Relaxed structures from a DFT study of an O vacancy holding one H in amorphous InGaZnO4 of low density (4.75 g/cm³)

They can include metastable forms and reference structures, such as a clean host or a free molecule. Learned potentials proposed many of the starting structures, and made any amorphous part.

A periodic cell (24 Ga, 1 H, 24 In, 95 O and 24 Zn atoms, net moment 1 μB), relaxed in r2SCAN:
168
Lattice="13.7055 0 0 0 13.7055 0 0 0 13.7055" pbc="T T T"
Zn 1.107 10.815 0.028
O 11.318 0.674 0.096
In 6.898 1.205 0.119
O 2.02 12.607 0.057
O 7.547 8.101 0.17
Ga 7.693 6.264 0.342
Ga 3.154 8.274 0.389
O 10.196 11.222 0.427
O 4.886 7.87 0.682
In 3.944 11.447 0.753
O 11.851 6.14 0.945
Ga 10.42 7.336 0.895
H 0.202 1.355 0.998
O 6.37 5.153 1.041
O 5.807 10.545 0.954
In 10.56 4.284 1.113
In 0.09 6.848 1.096
O 2.473 9.926 1.106
O 8.52 0.431 1.196
O 9.237 5.948 1.226
O 2.182 6.989 1.232
In 1.992 0.879 1.317
Ga 6.415 8.867 1.501
Zn 12.249 1.574 1.568
O 5.969 2.156 1.601
Zn 5.053 6.356 1.926
O 12.16 3.43 2.049
O 8.993 3.209 2.144
Zn 7.092 3.696 2.115
O 13.497 8.664 2.121
O 10.593 8.544 2.202
In 9.765 10.468 2.254
O 7.827 9.759 2.473
Ga 9.197 1.439 2.619
O 3.878 12.428 2.574
O 3.025 1.89 2.799
Zn 1.517 9.233 2.835
O 10.917 0.891 2.944
O 0.572 5.739 2.889
O 6.118 7.668 2.992
In 13.175 12.088 3.022
Zn 4.89 2.083 3.14
O 3.835 5.422 3.06
Ga 2.296 6.373 3.052
O 1.247 13.57 3.128
Ga 12.104 8.801 3.309
O 11.61 10.636 3.453
In 13.402 4.03 3.642
Ga 2.372 12.185 3.628
O 1.112 10.902 3.666
O 13.416 1.917 3.944
O 6.129 3.638 3.899
O 2.475 7.994 3.899
O 9.078 11.545 4.029
Ga 7.545 10.393 4.142
Zn 4.959 12.784 4.212
O 8.308 1.247 4.29
In 1.734 1.603 4.42
Ga 11.951 0.979 4.484
Zn 4.839 4.928 4.582
O 5.355 0.954 4.749
O 6.503 11.822 4.713
O 1.48 3.691 4.808
Ga 6.007 7.873 4.802
O 12.359 12.93 4.794
O 12.047 8.171 4.963
Zn 10.839 11.738 4.958
O 12.166 4.931 5.086
O 3.18 12.634 5.208
In 8.054 13.131 5.215
In 7.278 2.798 5.347
O 7.318 9.1 5.394
O 4.7 8.93 5.569
O 5.807 6.277 5.739
In 12.993 6.708 5.916
O 11.275 1.792 5.973
In 2.772 8.346 5.986
In 10.785 3.815 6.06
O 1.3 6.871 6.217
O 3.945 4.475 6.273
Ga 4.59 1.284 6.374
O 2.774 1.835 6.358
Ga 2.282 3.746 6.433
O 9.79 12.58 6.415
O 8.747 3.672 6.452
Zn 5.965 9.946 6.669
Ga 2.988 11.707 6.797
O 2.043 10.079 6.941
O 5.955 2.463 7.062
Zn 10.674 0.456 7.231
Ga 4.69 5.923 7.193
O 4.692 11.278 7.249
O 7.239 13.371 7.243
O 3.486 7.167 7.744
O 4.512 0.169 7.807
Zn 8.659 11.861 7.813
O 1.439 4.32 7.922
O 10.822 4.643 7.95
O 13.056 6.556 8.027
O 7.073 10.752 8.11
Ga 5.817 12.417 8.106
O 1.949 12.534 8.09
Zn 7.449 1.323 8.196
O 9.365 1.506 8.28
In 1.501 6.416 8.284
Zn 9.297 3.529 8.434
In 2.64 0.733 8.703
Ga 5.346 3.192 8.743
O 5.23 5.033 8.765
In 1.499 10.566 8.939
O 11.545 13.434 8.862
O 0.808 1.626 9.084
Ga 11.896 5.615 9.062
Zn 0.408 3.454 9.271
O 3.831 2.441 9.467
O 6.806 2.486 9.647
O 9.247 11.494 9.577
Zn 13.13 0.527 9.666
O 13.304 11.131 9.745
Zn 10.104 0.808 9.946
Zn 7.785 10.16 9.864
In 11.252 11.606 9.885
O 0.827 8.725 10.049
O 3.31 10.667 9.961
O 5.951 12.673 9.962
O 12.713 4.357 10.189
O 2.16 6.04 10.245
O 9.418 3.548 10.338
O 11.242 6.697 10.417
In 4.164 5.683 10.496
O 8.61 8.442 10.457
Zn 4.15 12.247 10.737
O 3.013 0.109 10.793
O 11.685 1.487 10.896
O 5.109 7.457 10.9
Ga 13.282 9.687 10.942
Ga 10.281 8.153 11.04
O 11.378 9.678 11.012
O 8.516 0.817 11.115
Ga 8.025 2.678 11.078
Zn 11.217 3.349 11.104
In 4.274 9.375 11.216
Ga 6.961 13.495 11.221
O 6.443 9.827 11.336
Zn 1.441 7.388 11.438
In 4.059 2.022 11.557
O 0.127 13.669 11.611
In 7.033 7.808 11.71
O 4.586 4.07 11.78
O 11.096 12.492 11.863
Ga 1.832 0.024 12.223
O 5.672 0.798 12.172
Ga 12.167 0.312 12.256
O 7.379 5.844 12.27
In 11.963 5.996 12.318
O 2.721 8.55 12.351
O 4.444 11.324 12.441
O 0.08 6.843 12.683
O 13.38 10.26 12.711
O 7.59 12.576 12.719
O 7.468 2.956 12.779
O 11.098 4.199 12.805
Zn 6.141 4.402 12.83
O 10.551 7.669 12.808
Zn 11.531 10.721 12.908
Zn 6.441 11.01 12.896
O 2.596 1.51 13.064
In 9.583 13.076 13.412

A periodic cell (24 Ga, 1 H, 24 In, 95 O and 24 Zn atoms, net moment 1 μB), relaxed in HSE06:
168
Lattice="13.7055 0 0 0 13.7055 0 0 0 13.7055" pbc="T T T"
O 11.312 0.656 0.109
In 6.904 1.237 0.105
Zn 1.092 10.894 0.054
O 2.034 12.653 0.062
O 7.531 8.105 0.166
Ga 7.692 6.277 0.344
Ga 3.15 8.279 0.38
O 10.198 11.232 0.464
O 4.877 7.904 0.713
In 3.963 11.423 0.762
Ga 10.424 7.347 0.911
H 0.211 1.37 0.978
O 6.371 5.169 1.037
O 11.849 6.154 0.956
O 5.831 10.559 0.962
In 10.549 4.301 1.116
In 0.094 6.836 1.104
O 2.465 9.936 1.075
O 8.51 0.457 1.183
O 9.239 5.962 1.22
O 2.173 7.021 1.246
In 1.975 0.9 1.298
Ga 6.424 8.879 1.511
Zn 12.216 1.59 1.583
O 5.97 2.164 1.585
Zn 5.061 6.379 1.93
O 8.983 3.216 2.134
O 12.131 3.448 2.056
Zn 7.075 3.708 2.12
O 10.589 8.548 2.22
O 13.485 8.623 2.157
In 9.772 10.465 2.278
O 7.839 9.764 2.488
Ga 9.176 1.453 2.625
O 3.88 12.392 2.573
O 3.015 1.9 2.761
O 0.594 5.698 2.85
Zn 1.511 9.229 2.822
O 10.889 0.909 2.965
Ga 2.294 6.378 3.05
O 6.132 7.681 3.004
In 13.177 12.097 3.042
Zn 4.891 2.043 3.12
O 3.841 5.451 3.064
O 1.26 13.581 3.132
Ga 12.095 8.799 3.334
O 11.621 10.637 3.462
In 13.38 4.044 3.641
O 1.11 10.909 3.635
Ga 2.371 12.189 3.623
O 13.402 1.927 3.908
O 6.131 3.621 3.906
O 2.449 7.99 3.913
O 9.091 11.533 4.046
Ga 7.56 10.383 4.159
Zn 4.958 12.738 4.218
O 8.284 1.245 4.297
In 1.722 1.629 4.373
Ga 11.949 0.996 4.484
Zn 4.848 4.922 4.572
O 5.319 0.919 4.721
O 6.53 11.82 4.711
O 1.448 3.69 4.798
Ga 6.015 7.864 4.813
O 12.354 12.948 4.792
O 12.015 8.168 4.986
Zn 10.85 11.736 4.974
O 12.167 4.943 5.098
O 3.187 12.565 5.207
In 8.059 13.129 5.216
In 7.288 2.817 5.349
O 7.315 9.095 5.407
O 4.697 8.893 5.592
O 5.821 6.263 5.74
O 11.296 1.819 5.976
In 12.962 6.726 5.95
In 2.759 8.338 5.988
In 10.791 3.832 6.072
O 3.93 4.478 6.25
O 1.263 6.896 6.224
Ga 4.578 1.27 6.345
O 2.774 1.832 6.288
Ga 2.283 3.725 6.403
O 8.758 3.691 6.425
O 9.784 12.599 6.412
Zn 5.955 9.921 6.693
Ga 2.989 11.681 6.808
O 5.946 2.45 7.033
O 2.046 10.057 6.968
Zn 10.684 0.47 7.232
Ga 4.688 5.91 7.176
O 7.24 13.362 7.248
O 4.695 11.271 7.264
O 3.472 7.139 7.714
O 4.498 0.165 7.783
Zn 8.662 11.843 7.806
O 1.443 4.295 7.893
O 10.798 4.693 7.939
O 13.063 6.544 8.044
O 7.072 10.745 8.116
Ga 5.817 12.413 8.109
O 1.964 12.507 8.108
Zn 7.465 1.318 8.188
O 9.377 1.535 8.263
In 1.508 6.375 8.256
Zn 9.294 3.559 8.437
In 2.656 0.695 8.729
Ga 5.341 3.179 8.721
O 5.202 5.015 8.748
O 11.54 13.442 8.875
In 1.503 10.55 8.956
O 0.828 1.59 9.08
Ga 11.896 5.611 9.075
Zn 0.415 3.419 9.238
O 3.854 2.404 9.474
O 9.286 11.43 9.54
O 6.831 2.53 9.6
Zn 13.139 0.512 9.686
O 13.303 11.147 9.75
Zn 10.111 0.85 9.938
Zn 7.804 10.127 9.85
In 11.258 11.616 9.892
O 3.31 10.64 9.979
O 5.936 12.686 9.962
O 12.711 4.319 10.145
O 0.817 8.76 10.093
O 2.175 6.049 10.214
O 9.436 3.532 10.344
O 11.26 6.689 10.443
In 4.168 5.69 10.482
O 8.627 8.417 10.464
O 3.015 0.094 10.807
Zn 4.146 12.223 10.757
O 11.687 1.485 10.916
O 5.136 7.447 10.867
Ga 10.3 8.153 11.047
O 11.385 9.684 11.031
Ga 13.284 9.73 10.973
O 8.485 0.823 11.059
Ga 8.02 2.68 11.053
Zn 11.236 3.356 11.125
In 4.292 9.353 11.209
Ga 6.95 13.498 11.224
O 6.452 9.811 11.336
Zn 1.434 7.377 11.429
In 4.058 2.035 11.564
O 0.117 13.669 11.632
In 7.044 7.8 11.699
O 4.581 4.083 11.766
O 11.076 12.492 11.873
Ga 1.825 0.052 12.222
O 5.674 0.814 12.175
Ga 12.152 0.304 12.266
O 7.386 5.856 12.276
O 2.775 8.481 12.33
In 11.957 6.018 12.352
O 4.448 11.298 12.457
O 7.455 2.961 12.746
O 0.089 6.812 12.7
O 13.377 10.298 12.737
O 7.607 12.581 12.706
O 11.111 4.221 12.82
Zn 6.139 4.419 12.821
O 10.56 7.686 12.824
Zn 11.511 10.725 12.914
Zn 6.455 11.005 12.894
O 2.583 1.547 13.04
In 9.579 13.066 13.445

A periodic cell (24 Ga, 1 H, 24 In, 95 O and 24 Zn atoms, charge -1), relaxed in r2SCAN:
168
Lattice="13.7055 0 0 0 13.7055 0 0 0 13.7055" pbc="T T T"
In 6.935 1.244 0.038
O 2.172 12.769 0.077
H 12.028 0.985 0.153
O 7.531 8.148 0.188
Zn 0.952 11.147 0.268
Ga 7.688 6.313 0.37
Ga 3.129 8.353 0.369
O 10.1 11.252 0.456
O 4.862 7.925 0.706
In 3.884 11.526 0.745
Ga 10.406 7.442 0.846
O 8.754 0.566 0.912
O 11.844 6.25 0.934
O 6.374 5.165 1.037
O 5.76 10.599 0.974
In 10.603 4.37 1.135
In 0.099 6.904 1.098
O 2.424 9.986 1.069
O 9.254 6.029 1.225
O 2.181 7.061 1.244
O 13.151 12.021 1.153
In 1.684 1.21 1.26
Ga 6.382 8.921 1.512
O 6.172 2.023 1.695
Zn 12.8 1.757 1.777
Zn 5.048 6.393 1.915
O 12.246 3.576 2.043
O 9.052 3.245 2.13
Zn 7.13 3.701 2.094
O 10.59 8.612 2.19
O 13.502 8.676 2.186
In 9.749 10.518 2.301
Ga 9.32 1.45 2.484
O 7.797 9.813 2.496
O 3.929 12.331 2.661
O 11.066 0.954 2.777
O 3.054 1.817 2.799
Zn 1.55 9.285 2.809
O 0.587 5.809 2.915
O 3.832 5.454 3.049
O 6.118 7.693 2.996
Zn 4.893 2.042 3.079
Ga 2.311 6.438 3.054
In 13.228 12.078 3.177
Ga 12.091 8.829 3.33
O 1.193 13.545 3.317
O 11.611 10.658 3.524
In 13.435 4.115 3.695
Ga 2.408 12.214 3.684
O 1.173 10.891 3.762
O 13.373 1.969 3.919
O 6.118 3.626 3.85
O 2.501 8.044 3.913
O 9.086 11.529 4.095
O 8.414 1.179 4.166
Ga 7.541 10.381 4.19
Zn 5.01 12.765 4.228
Ga 11.9 1.012 4.446
In 1.73 1.585 4.397
Zn 4.826 4.892 4.558
O 5.476 0.963 4.763
O 1.485 3.661 4.816
Ga 5.995 7.861 4.808
O 6.537 11.816 4.8
O 12.287 12.977 4.829
O 11.969 8.181 4.98
Zn 10.839 11.705 5.039
O 12.134 4.951 5.106
In 7.251 2.665 5.241
In 8.106 13.133 5.235
O 3.255 12.65 5.265
O 7.324 9.066 5.417
O 4.711 8.891 5.639
O 5.805 6.244 5.708
In 12.951 6.741 5.924
O 11.239 1.793 5.958
In 10.724 3.817 6.019
In 2.755 8.329 6.001
O 1.273 6.829 6.186
O 2.796 1.801 6.346
O 3.927 4.453 6.26
Ga 4.61 1.263 6.354
O 8.694 3.563 6.391
Ga 2.285 3.686 6.445
O 9.818 12.586 6.489
Zn 6 9.929 6.703
Ga 3.016 11.682 6.814
O 5.956 2.464 7.042
O 2.046 10.066 6.955
Ga 4.694 5.904 7.158
Zn 10.748 0.465 7.293
O 4.714 11.242 7.287
O 7.261 13.399 7.25
O 3.451 7.101 7.724
O 4.526 0.155 7.79
O 1.362 4.174 7.922
O 10.71 4.733 7.873
Zn 8.684 11.968 7.931
O 13.043 6.533 8.02
O 7.132 10.783 8.112
Ga 5.829 12.421 8.093
O 1.956 12.51 8.104
Zn 7.476 1.375 8.153
In 1.474 6.276 8.233
O 9.397 1.516 8.315
Zn 9.271 3.542 8.404
In 2.661 0.735 8.679
Ga 5.341 3.204 8.708
O 5.24 5.042 8.736
O 0.711 1.372 8.996
Ga 11.857 5.587 9.024
In 1.518 10.56 8.96
O 11.543 13.425 8.962
Zn 0.231 3.171 9.161
O 3.808 2.47 9.411
O 6.781 2.467 9.634
Zn 13.455 13.547 9.64
O 13.379 11.454 9.845
O 9.123 11.712 9.783
Zn 7.773 10.225 9.896
O 3.36 10.637 9.905
O 5.901 12.657 9.946
Zn 10.137 0.863 9.989
O 12.639 4.237 10.038
O 0.76 8.89 10.087
In 11.153 11.678 10.074
O 2.14 6.119 10.2
O 9.35 3.62 10.308
In 4.149 5.774 10.435
O 11.229 6.663 10.401
O 8.646 8.509 10.428
O 11.436 9.674 10.641
Zn 4.089 12.235 10.736
O 3.009 0.125 10.77
O 5.198 7.487 10.803
Ga 10.342 8.213 10.956
Ga 13.263 9.898 11.005
O 11.48 1.575 11.129
Ga 8.001 2.698 11.058
Zn 11.143 3.441 11.112
O 8.47 0.818 11.159
In 4.295 9.362 11.192
Ga 6.859 13.567 11.159
O 6.458 9.841 11.344
Zn 1.383 7.472 11.388
In 4.014 2.132 11.512
O 0.155 0.014 11.666
O 4.603 4.168 11.711
In 7.094 7.842 11.691
O 5.633 0.908 12.125
O 11.164 12.639 12.083
Ga 1.882 0.123 12.255
O 7.424 5.9 12.288
In 11.946 6.084 12.335
O 2.81 8.424 12.295
Ga 12.25 0.51 12.37
O 4.388 11.284 12.418
O 0.099 6.844 12.678
O 10.552 7.751 12.749
O 7.381 12.616 12.7
O 7.45 3.027 12.751
O 11.081 4.291 12.815
Zn 6.146 4.488 12.771
O 13.397 10.299 12.751
Zn 6.337 10.987 12.898
O 2.545 1.718 12.955
In 9.371 12.896 13.166
Zn 11.928 11.219 13.585

A periodic cell (24 Ga, 1 H, 24 In, 95 O and 24 Zn atoms, charge -1), relaxed in HSE06:
168
Lattice="13.7055 0 0 0 13.7055 0 0 0 13.7055" pbc="T T T"
In 6.943 1.282 0.025
H 12.061 0.936 0.194
O 7.514 8.16 0.177
Zn 0.956 11.151 0.244
Ga 7.686 6.335 0.365
Ga 3.133 8.351 0.367
O 10.113 11.26 0.517
O 4.861 7.941 0.723
In 3.882 11.512 0.728
O 8.728 0.569 0.907
O 11.847 6.269 0.937
Ga 10.418 7.458 0.854
O 6.38 5.185 1.028
O 5.765 10.608 0.982
In 10.58 4.394 1.131
In 0.107 6.891 1.106
O 2.433 9.973 1.065
In 1.691 1.543 1.193
O 9.255 6.053 1.212
O 2.182 7.069 1.245
O 13.168 12.012 1.179
Ga 6.383 8.932 1.517
O 6.141 2.052 1.656
Zn 12.748 1.807 1.803
Zn 5.058 6.409 1.918
O 9.032 3.246 2.1
O 12.188 3.621 2.08
Zn 7.109 3.715 2.093
O 10.596 8.61 2.211
O 13.505 8.626 2.234
In 9.758 10.502 2.341
Ga 9.295 1.462 2.483
O 7.804 9.819 2.508
O 3.914 12.356 2.626
O 11.033 0.975 2.788
O 3.033 1.934 2.779
Zn 1.557 9.284 2.808
O 0.621 5.747 2.861
Ga 2.315 6.432 3.042
O 6.123 7.709 3.006
Zn 4.893 2.026 3.069
O 3.844 5.47 3.05
In 13.245 12.083 3.193
Ga 12.091 8.822 3.361
O 1.178 13.565 3.397
O 11.63 10.652 3.541
In 13.394 4.146 3.716
O 1.189 10.906 3.732
Ga 2.408 12.245 3.673
O 13.337 1.996 3.882
O 6.135 3.621 3.857
O 2.476 8.022 3.928
O 9.101 11.503 4.125
O 8.39 1.174 4.169
Ga 7.547 10.372 4.203
Zn 5.016 12.735 4.195
Ga 11.89 1.025 4.446
In 1.702 1.623 4.359
Zn 4.841 4.889 4.551
O 5.442 0.947 4.724
O 1.417 3.66 4.848
Ga 5.995 7.855 4.816
O 6.561 11.826 4.773
O 12.272 12.991 4.811
O 11.936 8.182 5.011
O 12.117 4.978 5.135
Zn 10.857 11.694 5.059
In 7.257 2.674 5.243
In 8.118 13.123 5.231
O 3.286 12.586 5.253
O 7.312 9.063 5.426
O 5.814 6.237 5.711
O 4.702 8.858 5.658
O 11.252 1.815 5.963
In 10.721 3.829 6.038
In 12.905 6.768 5.985
In 2.738 8.324 6.002
O 3.912 4.46 6.236
O 1.219 6.878 6.218
Ga 4.595 1.244 6.318
O 2.798 1.803 6.286
O 8.699 3.569 6.373
Ga 2.287 3.67 6.435
O 9.821 12.602 6.49
Zn 5.986 9.896 6.731
Ga 3.025 11.661 6.814
O 5.946 2.445 7.007
O 2.048 10.053 6.969
Ga 4.684 5.898 7.142
O 7.262 13.388 7.241
Zn 10.751 0.479 7.303
O 4.718 11.226 7.307
O 3.433 7.082 7.696
O 4.515 0.144 7.758
O 1.388 4.172 7.921
O 10.689 4.763 7.873
Zn 8.688 11.947 7.92
Zn 7.488 1.359 8.149
O 13.039 6.514 8.055
O 7.136 10.773 8.113
Ga 5.831 12.416 8.088
O 1.976 12.486 8.113
In 1.474 6.264 8.226
O 9.405 1.536 8.315
Zn 9.264 3.564 8.416
In 2.682 0.698 8.696
Ga 5.34 3.194 8.67
O 5.212 5.027 8.717
O 0.744 1.355 8.983
Ga 11.849 5.568 9.046
In 1.529 10.545 8.968
O 11.543 13.436 8.991
Zn 0.257 3.16 9.143
O 3.835 2.436 9.404
O 6.798 2.506 9.585
Zn 13.467 13.547 9.64
O 13.38 11.455 9.85
O 9.154 11.675 9.757
Zn 7.796 10.197 9.884
O 3.356 10.611 9.922
O 5.891 12.677 9.934
Zn 10.134 0.879 9.999
O 12.625 4.189 10.011
O 0.761 8.903 10.104
In 11.161 11.685 10.092
O 2.155 6.124 10.183
O 9.354 3.62 10.319
In 4.15 5.763 10.425
O 11.242 6.651 10.427
O 8.66 8.477 10.421
O 11.438 9.674 10.626
O 3.025 0.118 10.781
O 5.202 7.468 10.788
Zn 4.092 12.211 10.751
Ga 7.991 2.696 11.03
Ga 10.356 8.209 10.956
Ga 13.257 9.906 11.007
O 8.435 0.827 11.116
Zn 11.143 3.443 11.141
O 11.42 1.57 11.211
In 4.309 9.342 11.188
Ga 6.863 13.541 11.165
O 6.471 9.811 11.331
Zn 1.392 7.465 11.392
In 4.048 2.118 11.491
O 0.16 0.055 11.667
O 4.596 4.162 11.702
In 7.098 7.827 11.665
O 5.649 0.893 12.133
O 11.149 12.632 12.114
Ga 1.891 0.111 12.264
O 7.425 5.911 12.29
O 2.841 8.395 12.29
Ga 12.251 0.493 12.387
In 11.949 6.108 12.362
O 4.423 11.242 12.412
O 7.43 3.034 12.714
O 0.113 6.818 12.692
O 7.423 12.572 12.666
O 11.098 4.317 12.833
Zn 6.141 4.506 12.765
O 10.568 7.775 12.758
O 13.378 10.293 12.753
O 2.57 1.728 12.927
Zn 6.355 10.957 12.898
In 9.37 12.867 13.216
Zn 11.937 11.217 13.626
O 2.2 12.678 13.678

A periodic cell (24 Ga, 24 In, 96 O and 24 Zn atoms), relaxed in r2SCAN:
168
Lattice="13.7055 0 0 0 13.7055 0 0 0 13.7055" pbc="T T T"
In 6.923 1.234 0.017
O 2.154 12.65 0.006
O 7.491 8.156 0.155
Zn 0.923 10.959 0.224
Ga 7.618 6.322 0.347
O 13.405 1.032 0.38
Ga 3.096 8.3 0.36
O 10.076 11.253 0.452
O 4.832 7.917 0.706
In 3.896 11.437 0.708
Ga 10.324 7.487 0.836
O 8.718 0.555 0.904
O 11.769 6.3 0.949
O 5.774 10.581 0.948
O 6.307 5.169 1.002
In 1.795 0.798 1.136
In 0.043 6.905 1.098
O 2.415 9.938 1.081
O 13.144 11.847 1.099
In 10.477 4.431 1.155
O 9.168 6.082 1.244
O 2.13 7.03 1.233
Ga 6.369 8.905 1.512
O 6.064 2.029 1.623
Zn 12.406 1.788 1.782
Zn 5 6.387 1.915
O 8.942 3.247 2.119
O 12.057 3.619 2.13
Zn 7.027 3.7 2.059
O 10.542 8.639 2.185
O 13.466 8.671 2.205
In 9.71 10.543 2.302
Ga 9.189 1.458 2.496
O 7.768 9.812 2.507
O 2.9 1.872 2.586
O 3.893 12.387 2.571
O 10.917 0.924 2.833
Zn 1.514 9.252 2.835
O 0.532 5.777 2.889
Zn 4.772 2.039 2.988
O 3.779 5.42 3.02
Ga 2.259 6.401 3.035
O 6.089 7.676 2.991
O 1.19 13.539 3.036
In 13.178 12.01 3.1
Ga 12.035 8.801 3.336
O 11.576 10.637 3.546
Ga 2.38 12.198 3.598
O 13.339 1.91 3.716
In 13.343 4.119 3.693
O 1.145 10.899 3.737
O 6.045 3.617 3.813
O 2.468 8 3.908
O 9.076 11.516 4.129
O 8.305 1.177 4.16
Ga 7.508 10.388 4.197
Zn 4.977 12.773 4.179
In 1.688 1.595 4.267
Ga 11.895 0.988 4.438
Zn 4.785 4.901 4.533
O 5.318 0.989 4.647
O 1.383 3.624 4.782
Ga 5.97 7.848 4.805
O 6.515 11.853 4.759
O 12.334 12.96 4.765
O 11.907 8.135 4.977
Zn 10.857 11.699 5.057
In 7.186 2.691 5.215
O 12.089 4.913 5.154
O 3.177 12.648 5.19
In 8.125 13.121 5.234
O 7.285 9.068 5.415
O 4.681 8.866 5.644
O 5.773 6.222 5.696
O 11.312 1.767 5.979
In 12.885 6.723 5.964
In 2.728 8.292 5.995
In 10.678 3.77 6.055
O 2.735 1.789 6.224
O 3.86 4.448 6.212
O 1.211 6.833 6.202
Ga 4.554 1.287 6.281
O 8.67 3.416 6.436
Ga 2.228 3.663 6.394
O 9.869 12.61 6.502
Zn 5.97 9.916 6.702
Ga 2.994 11.687 6.766
O 2.043 10.06 6.908
O 5.912 2.451 6.989
Ga 4.652 5.871 7.141
O 4.71 11.273 7.226
O 7.295 13.437 7.218
Zn 10.795 0.466 7.363
O 4.506 0.148 7.695
O 3.415 7.068 7.72
O 1.344 4.149 7.893
O 10.64 4.744 7.883
Zn 8.722 11.979 7.939
O 13.006 6.469 8.048
Ga 5.849 12.446 8.021
Zn 7.584 1.393 8.121
O 7.143 10.816 8.07
O 1.944 12.486 8.095
In 1.439 6.254 8.238
O 9.497 1.488 8.426
Zn 9.313 3.501 8.497
In 2.694 0.709 8.651
Ga 5.373 3.168 8.682
O 5.21 5.003 8.709
In 1.534 10.491 8.917
O 0.747 1.333 8.951
Zn 0.237 3.126 9.111
Ga 11.82 5.527 9.056
O 11.597 13.488 9.076
O 3.854 2.422 9.404
Zn 13.567 13.418 9.51
O 6.883 2.52 9.569
O 13.368 11.355 9.747
O 9.153 11.695 9.788
Zn 7.773 10.217 9.856
O 3.374 10.579 9.863
O 5.943 12.679 9.876
O 12.601 4.122 10.006
O 0.768 8.806 10.026
In 11.18 11.708 10.14
Zn 10.281 0.954 10.154
O 2.108 6.056 10.204
O 9.471 3.498 10.397
In 4.117 5.707 10.413
O 11.209 6.636 10.415
O 8.619 8.482 10.369
O 11.406 9.66 10.612
O 3.127 0.074 10.708
Zn 4.181 12.154 10.653
O 5.154 7.423 10.816
Ga 10.309 8.204 10.922
Ga 13.247 9.81 10.921
Ga 8.031 2.667 11.079
Ga 6.918 13.502 11.142
O 8.506 0.792 11.207
In 4.268 9.303 11.181
Zn 11.254 3.379 11.254
O 6.433 9.806 11.283
Zn 1.359 7.415 11.388
In 4.044 2.062 11.506
O 0.271 13.532 11.494
O 11.43 1.516 11.621
In 7.075 7.813 11.636
O 4.564 4.105 11.708
O 5.67 0.846 12.094
Ga 1.96 13.677 12.123
O 11.312 12.632 12.204
O 7.399 5.882 12.267
O 2.755 8.421 12.292
In 11.881 6.126 12.374
O 4.396 11.245 12.38
Ga 12.583 0.426 12.506
O 7.444 12.523 12.645
O 7.415 3.022 12.739
Zn 6.109 4.476 12.748
O 0.064 6.82 12.682
O 10.485 7.786 12.736
O 13.372 10.182 12.68
O 2.545 1.543 12.948
O 11.028 4.339 12.868
Zn 6.362 10.931 12.862
In 9.42 12.928 13.135
Zn 11.89 11.084 13.536
